Relaxed structures: Fd-3m Si(110) on I-42d ZnSnP2(110)

2 cells of Si(110) on 1 of ZnSnP2(110), with [1-12] along [1-11]; the film is strained by +3.9% and +3.7% in the plane and −1.7% along its normal. The learned potential PET-MAD placed the film on the substrate, for up to three pairs of terminations. DFT then relaxed up to 6 Å on each side of the interface, with the rest of the substrate held and the rest of the film rigid, and the same atoms of each slab alone.

The interface (H4P24Si48Sn12Zn12), relaxed in r2SCAN+rVV10:
100
Lattice="6.9057 0 0 -2.3148 6.5062 0 0 0 60.48" pbc="T T F"
P 1.235 3.892 7.234
P 5.887 0.788 7.298
Zn -0.829 3.083 7.891
Sn 1.399 6.217 7.858
Zn 2.241 3.29 9.329
P 4.525 3.985 9.385
Sn -2.284 6.495 9.445
P 2.356 0.92 9.555
P 1.199 4.122 11.344
P 5.72 0.732 11.543
Sn 5.744 3.244 11.46
Zn 1.151 6.502 11.47
Zn 0 0 13.443
P 2.25 0.742 13.356
Sn 2.296 3.253 13.443
P 4.646 4.138 13.53
P 5.803 0.884 15.347
Sn 3.453 0 15.434
Zn -1.157 3.253 15.434
P 1.093 3.995 15.521
P 4.546 3.995 17.338
Sn 0 0 17.425
Zn 2.296 3.253 17.425
P 2.351 0.884 17.512
P 1.193 4.138 19.328
Zn 3.453 0 19.415
Sn -1.157 3.253 19.415
P 5.703 0.742 19.502
P 2.25 0.742 21.319
Zn 0 0 21.406
Sn 2.296 3.253 21.406
P 4.646 4.138 21.493
P 5.803 0.884 23.31
Sn 3.453 0 23.397
Zn -1.157 3.253 23.397
P 1.093 3.995 23.484
P 4.539 3.995 25.311
Sn 0.004 0.005 25.376
Zn 2.295 3.24 25.369
P 2.356 0.877 25.489
P 1.201 4.138 27.262
Zn 3.44 0.006 27.415
Sn -1.14 3.238 27.365
P 5.71 0.73 27.453
P 2.253 0.744 29.342
Zn 6.86 0.125 29.431
Sn 2.195 3.272 29.395
P 4.589 4.204 29.423
Si 5.559 0.953 31.246
Si 3.288 0.179 31.291
Si 5.554 3.351 31.326
Si 0.868 4.283 31.379
Si 6.676 0.179 33.174
Si 2.044 0.994 33.153
Si 2.08 3.412 33.205
Si 4.339 4.27 33.161
Si 3.232 0.17 35.044
Si 5.526 3.417 35.045
Si 5.508 0.995 35.062
Si 0.89 4.253 35.069
Si 6.686 0.163 36.941
Si 2.054 0.994 36.941
Si 2.075 3.416 36.941
Si 4.349 4.247 36.941
Si 3.233 0.163 38.829
Si 5.506 0.994 38.828
Si 5.528 3.416 38.829
Si 0.896 4.247 38.828
Si 6.686 0.163 40.716
Si 2.054 0.994 40.715
Si 2.075 3.416 40.716
Si 4.349 4.247 40.715
Si 3.233 0.163 42.604
Si 5.506 0.994 42.603
Si 5.528 3.416 42.604
Si 0.896 4.247 42.603
Si 6.686 0.163 44.491
Si 2.054 0.994 44.49
Si 2.075 3.416 44.491
Si 4.349 4.247 44.49
Si 3.233 0.163 46.379
Si 5.506 0.994 46.378
Si 5.528 3.416 46.379
Si 0.896 4.247 46.378
Si 6.687 0.166 48.262
Si 2.053 0.998 48.26
Si 2.077 3.419 48.262
Si 4.348 4.251 48.26
Si 3.241 0.162 50.14
Si 5.498 1.006 50.139
Si 5.537 3.415 50.14
Si 0.888 4.259 50.139
Si 6.712 0.152 51.971
Si 2.028 1.02 51.97
Si 2.102 3.405 51.971
Si 4.324 4.273 51.97
H 2.667 0.57 53.246
H 6.074 0.604 53.246
H 4.963 3.823 53.246
H 1.464 3.857 53.246

The strained slab of Fd-3m Si(110) alone (H4Si48), relaxed in r2SCAN+rVV10:
52
Lattice="6.9057 0 0 -2.3148 6.5062 0 0 0 35.84" pbc="T T F"
Si 5.514 0.991 6.918
Si 0.904 4.245 6.919
Si -1.121 3.237 7.54
Si 1.175 6.49 7.54
Si 6.652 0.189 8.818
Si 1.956 1.067 8.848
Si 2.041 3.443 8.819
Si 4.251 4.32 8.847
Si 3.243 0.158 10.693
Si 5.508 0.996 10.712
Si 5.537 3.41 10.693
Si 0.896 4.249 10.712
Si 6.686 0.163 12.597
Si 2.054 0.994 12.596
Si 2.075 3.416 12.597
Si 4.349 4.247 12.596
Si 3.233 0.163 14.484
Si 5.506 0.994 14.484
Si 5.528 3.416 14.484
Si 0.896 4.247 14.484
Si 6.686 0.163 16.372
Si 2.054 0.994 16.371
Si 2.075 3.416 16.372
Si 4.349 4.247 16.371
Si 3.233 0.163 18.259
Si 5.506 0.994 18.259
Si 5.528 3.416 18.259
Si 0.896 4.247 18.259
Si 6.686 0.163 20.147
Si 2.054 0.994 20.146
Si 2.075 3.416 20.147
Si 4.349 4.247 20.146
Si 3.233 0.163 22.034
Si 5.506 0.994 22.034
Si 5.528 3.416 22.034
Si 0.896 4.247 22.034
Si 6.687 0.166 23.917
Si 2.053 0.998 23.916
Si 2.077 3.419 23.917
Si 4.348 4.251 23.916
Si 3.241 0.162 25.796
Si 5.498 1.006 25.795
Si 5.537 3.415 25.796
Si 0.888 4.259 25.795
Si 6.712 0.152 27.627
Si 2.028 1.02 27.626
Si 2.102 3.405 27.627
Si 4.324 4.273 27.626
H 2.667 0.57 28.902
H 6.074 0.604 28.902
H 4.963 3.823 28.902
H 1.464 3.857 28.902
